Relaxed structures: Im-3m K(110) on Fm-3m Al(110)

6 cells of K(110) on 11 of Al(110), with [1-1-1] along [3-3-2]; the film is strained by +1.5% and +1.5% in the plane and −0.9% along its normal. The learned potential PET-MAD placed the film on the substrate, for up to three pairs of terminations. DFT then relaxed up to 6 Å on each side of the interface, with the rest of the substrate held and the rest of the film rigid, and the same atoms of each slab alone.

The interface (Al99K24), relaxed in r2SCAN+rVV10:
123
Lattice="-8.4381 -3.9777 0 5.6254 -11.9332 0 0 0 38.4" pbc="T T F"
Al -2.813 -11.933 6.65
Al 0 -11.933 6.65
Al 2.812 -11.933 6.65
Al -5.626 -7.955 6.65
Al -2.813 -7.955 6.65
Al 0 -7.955 6.65
Al 2.812 -7.955 6.65
Al -5.626 -3.977 6.65
Al -2.813 -3.977 6.65
Al 0 -3.977 6.65
Al 0 0.001 6.65
Al -1.407 -13.923 7.97
Al -4.22 -9.946 7.97
Al -1.407 -9.946 7.97
Al 1.406 -9.946 7.97
Al 4.218 -9.946 7.97
Al -7.033 -5.968 7.97
Al -4.22 -5.968 7.97
Al -1.407 -5.968 7.97
Al 1.406 -5.968 7.97
Al -4.22 -1.99 7.97
Al -1.407 -1.99 7.97
Al -2.812 -11.935 9.442
Al 0.001 -11.935 9.442
Al 2.814 -11.935 9.442
Al -5.624 -7.957 9.442
Al -2.812 -7.957 9.442
Al 0.001 -7.957 9.442
Al 2.814 -7.957 9.442
Al -5.624 -3.979 9.442
Al -2.812 -3.979 9.442
Al 0.001 -3.979 9.442
Al 0.001 -0.001 9.442
Al -1.405 -13.924 10.812
Al -4.218 -9.946 10.812
Al -1.405 -9.946 10.812
Al 1.407 -9.946 10.812
Al 4.22 -9.946 10.812
Al -7.031 -5.968 10.812
Al -4.218 -5.968 10.812
Al -1.405 -5.968 10.812
Al 1.407 -5.968 10.812
Al -4.218 -1.991 10.812
Al -1.405 -1.991 10.812
Al -2.813 -11.933 12.252
Al 0 -11.933 12.252
Al 2.813 -11.933 12.252
Al -5.625 -7.955 12.252
Al -2.813 -7.955 12.252
Al 0 -7.956 12.252
Al 2.813 -7.955 12.252
Al -5.625 -3.978 12.252
Al -2.813 -3.978 12.252
Al 0 -3.978 12.252
Al 0 0 12.252
Al -1.403 -13.924 13.666
Al 1.403 -13.919 13.667
Al -4.22 -9.946 13.654
Al -1.402 -9.945 13.661
Al 1.405 -9.948 13.667
Al 4.218 -9.946 13.659
Al -7.03 -5.962 13.664
Al -4.223 -5.964 13.66
Al -1.405 -5.964 13.653
Al 1.407 -5.966 13.656
Al -1.407 -1.986 13.657
Al -2.809 -11.932 15.047
Al -2.818 -3.976 15.049
Al 0 -11.937 15.1
Al 2.81 -11.927 15.07
Al -5.625 -7.953 15.063
Al -2.812 -7.954 15.056
Al 0.001 -7.957 15.063
Al 2.813 -7.96 15.074
Al -5.626 -3.97 15.099
Al 0 -3.972 15.068
Al 0.001 -0.004 15.064
Al -1.414 -13.93 16.517
Al 1.411 -13.911 16.521
Al -4.218 -9.941 16.476
Al -1.392 -9.941 16.498
Al 1.397 -9.94 16.521
Al 4.228 -9.938 16.488
Al -7.02 -5.97 16.514
Al -4.234 -5.965 16.498
Al -1.405 -5.964 16.474
Al 1.407 -5.965 16.48
Al -1.418 -1.993 16.483
Al -2.816 -11.905 17.773
Al 2.835 -11.881 17.826
Al -5.616 -7.987 17.823
Al -2.81 -7.947 17.803
Al -0.007 -7.923 17.82
Al 2.821 -7.942 17.847
Al -2.809 -4.001 17.78
Al -0.005 -3.982 17.835
Al -0.021 -0.055 17.812
Al -0.014 -11.965 17.905
Al -5.618 -3.944 17.902
K -4.005 -9.938 20.446
K -1.529 -5.938 20.438
K -2.223 -13.916 20.456
K 1.21 -9.788 20.479
K -6.859 -6.116 20.466
K -3.518 -2.01 20.466
K -0.489 -11.794 24.328
K -5.316 -4.36 24.337
K 3.761 -9.762 24.398
K -1.134 -2.433 24.379
K -5.262 -9.042 24.469
K -0.924 -7.273 24.475
K -2.242 -15.013 28.084
K 1.977 -13.024 28.084
K -2.711 -10.373 28.084
K 1.508 -8.384 28.084
K -3.18 -5.732 28.084
K 1.039 -3.743 28.084
K -0.366 -11.7 31.792
K 3.853 -9.711 31.792
K -5.054 -9.048 31.792
K -0.835 -7.059 31.792
K -5.523 -4.407 31.792
K -1.304 -2.418 31.792

The strained slab of Im-3m K(110) alone (K24), relaxed in r2SCAN+rVV10:
24
Lattice="-8.4381 -3.9777 0 5.6254 -11.9332 0 0 0 25.6" pbc="T T F"
K -2.404 -15.349 7.284
K 1.807 -13.356 7.28
K -2.841 -10.704 7.261
K 1.378 -8.721 7.263
K -3.335 -6.054 7.279
K 0.897 -4.081 7.27
K -0.805 -7.029 10.946
K -1.293 -2.393 10.95
K -0.359 -11.657 10.955
K 3.865 -9.688 10.958
K -5.025 -9.026 10.951
K -5.509 -4.388 10.953
K -2.239 -14.99 14.63
K 1.98 -13.001 14.63
K -2.708 -10.35 14.63
K 1.511 -8.361 14.63
K -3.177 -5.709 14.63
K 1.042 -3.72 14.63
K -0.363 -11.677 18.339
K 3.856 -9.688 18.339
K -5.051 -9.025 18.339
K -0.832 -7.036 18.339
K -5.52 -4.384 18.339
K -1.301 -2.395 18.339
